Relaxed structures: Fm-3m HgF2(110) on C2/m Al2O3(100)

3 cells of HgF2(110) on 4 of Al2O3(100), with [001] along [001]; the film is strained by +1.3% and −1.2% in the plane and +0.4% along its normal. The learned potential PET-MAD placed the film on the substrate, for up to three pairs of terminations. DFT then relaxed up to 6 Å on each side of the interface, with the rest of the substrate held and the rest of the film rigid, and the same atoms of each slab alone.

The strained slab of Fm-3m HgF2(110) alone (72 F and 36 Hg atoms), relaxed in r2SCAN+rVV10:
108
Lattice="0 5.6097 0 -11.6114 0 0 0 0 35.84" pbc="T T F"
F -10.54 0.978 7.025
F -6.656 0.985 7.021
F -2.796 0.982 7.033
F -9.784 3.931 7.023
F -5.917 3.924 7.029
F -2.049 3.921 7.024
Hg -8.222 5.262 7.141
Hg -4.351 5.252 7.141
Hg -0.492 5.253 7.153
Hg -2.419 2.462 9.049
F -8.397 1.087 9.12
F -4.529 1.096 9.109
F -0.661 1.101 9.114
Hg -10.154 2.452 9.052
Hg -6.29 2.462 9.055
F -8.047 3.83 9.122
F -4.181 3.821 9.111
F -0.306 3.813 9.124
F -10.249 1.053 11.06
F -6.373 1.052 11.057
F -2.5 1.059 11.05
F -10.09 3.865 11.057
F -6.213 3.866 11.055
F -2.344 3.861 11.053
Hg -8.229 5.265 11.075
Hg -4.355 5.263 11.065
Hg -0.494 5.265 11.068
F -8.234 1.057 13.006
F -4.364 1.057 13.006
F -0.493 1.057 13.006
Hg -10.169 2.459 13.006
Hg -6.299 2.459 13.006
Hg -2.428 2.459 13.006
F -8.234 3.861 13.006
F -4.364 3.861 13.006
F -0.493 3.861 13.006
F -10.169 1.057 14.972
F -6.299 1.057 14.972
F -2.428 1.057 14.972
F -10.169 3.861 14.972
F -6.299 3.861 14.972
F -2.428 3.861 14.972
Hg -8.234 5.264 14.972
Hg -4.364 5.264 14.972
Hg -0.493 5.264 14.972
F -8.234 1.057 16.939
F -4.364 1.057 16.939
F -0.493 1.057 16.939
Hg -10.169 2.459 16.939
Hg -6.299 2.459 16.939
Hg -2.428 2.459 16.939
F -8.234 3.861 16.939
F -4.364 3.861 16.939
F -0.493 3.861 16.939
F -10.169 1.057 18.906
F -6.299 1.057 18.906
F -2.428 1.057 18.906
F -10.169 3.861 18.906
F -6.299 3.861 18.906
F -2.428 3.861 18.906
Hg -8.234 5.264 18.906
Hg -4.364 5.264 18.906
Hg -0.493 5.264 18.906
F -8.234 1.057 20.872
F -4.364 1.057 20.872
F -0.493 1.057 20.872
Hg -10.169 2.459 20.872
Hg -6.299 2.459 20.872
Hg -2.428 2.459 20.872
F -8.234 3.861 20.872
F -4.364 3.861 20.872
F -0.493 3.861 20.872
F -10.169 1.057 22.839
F -6.299 1.057 22.839
F -2.428 1.057 22.839
F -10.169 3.861 22.839
F -6.299 3.861 22.839
F -2.428 3.861 22.839
Hg -8.234 5.264 22.839
Hg -4.364 5.264 22.839
Hg -0.493 5.264 22.839
F -8.168 1.068 24.797
F -4.298 1.068 24.797
F -0.427 1.068 24.797
Hg -10.17 2.457 24.794
Hg -6.3 2.457 24.794
Hg -2.429 2.457 24.794
F -8.302 3.85 24.796
F -4.431 3.85 24.796
F -0.561 3.85 24.796
F -9.998 1 26.759
F -6.127 1 26.759
F -2.257 1 26.759
F -10.345 3.9 26.753
F -6.475 3.9 26.753
F -2.604 3.9 26.753
Hg -8.236 5.257 26.836
Hg -4.366 5.257 26.836
Hg -0.495 5.257 26.836
Hg -10.17 2.454 28.758
Hg -6.299 2.454 28.758
Hg -2.429 2.454 28.758
F -7.87 1.122 28.883
F -4 1.122 28.883
F -0.13 1.122 28.883
F -8.605 3.794 28.876
F -4.734 3.794 28.876
F -0.864 3.794 28.876
